Relaxed crystal structures

Ca2Ni3P4 (P-4m2), relaxed in r2SCAN:
{"group": "P-4m2", "cell": {"a": 3.878, "c": 9.153}, "sites": [["Ca", "2g", 0, 0.5, 0.2633], ["Ni", "1a", 0, 0, 0], ["Ni", "1b", 0.5, 0.5, 0], ["Ni", "1c", 0.5, 0.5, 0.5], ["P", "2g", 0, 0.5, 0.6232], ["P", "2g", 0, 0.5, 0.8703]]}

La2Ni3P4 (P-4m2), relaxed in r2SCAN:
{"group": "P-4m2", "cell": {"a": 4.03, "c": 9.226}, "sites": [["La", "2g", 0, 0.5, 0.2659], ["Ni", "1a", 0, 0, 0], ["Ni", "1b", 0.5, 0.5, 0], ["Ni", "1c", 0.5, 0.5, 0.5], ["P", "2g", 0, 0.5, 0.6228], ["P", "2g", 0, 0.5, 0.8795]]}

Zr2Ni3P4 (P-4m2), relaxed in r2SCAN:
{"group": "P-4m2", "cell": {"a": 3.667, "c": 9.286}, "sites": [["Zr", "2g", 0, 0.5, 0.2564], ["Ni", "1a", 0, 0, 0], ["Ni", "1b", 0.5, 0.5, 0], ["Ni", "1c", 0.5, 0.5, 0.5], ["P", "2g", 0, 0.5, 0.6244], ["P", "2g", 0, 0.5, 0.8661]]}

La2Ni3Sb4 (P-4m2), relaxed in r2SCAN:
{"group": "P-4m2", "cell": {"a": 4.395, "c": 10.485}, "sites": [["La", "2g", 0, 0.5, 0.2567], ["Ni", "1a", 0, 0, 0], ["Ni", "1b", 0.5, 0.5, 0], ["Ni", "1c", 0.5, 0.5, 0.5], ["Sb", "2g", 0, 0.5, 0.6071], ["Sb", "2g", 0, 0.5, 0.8864]]}
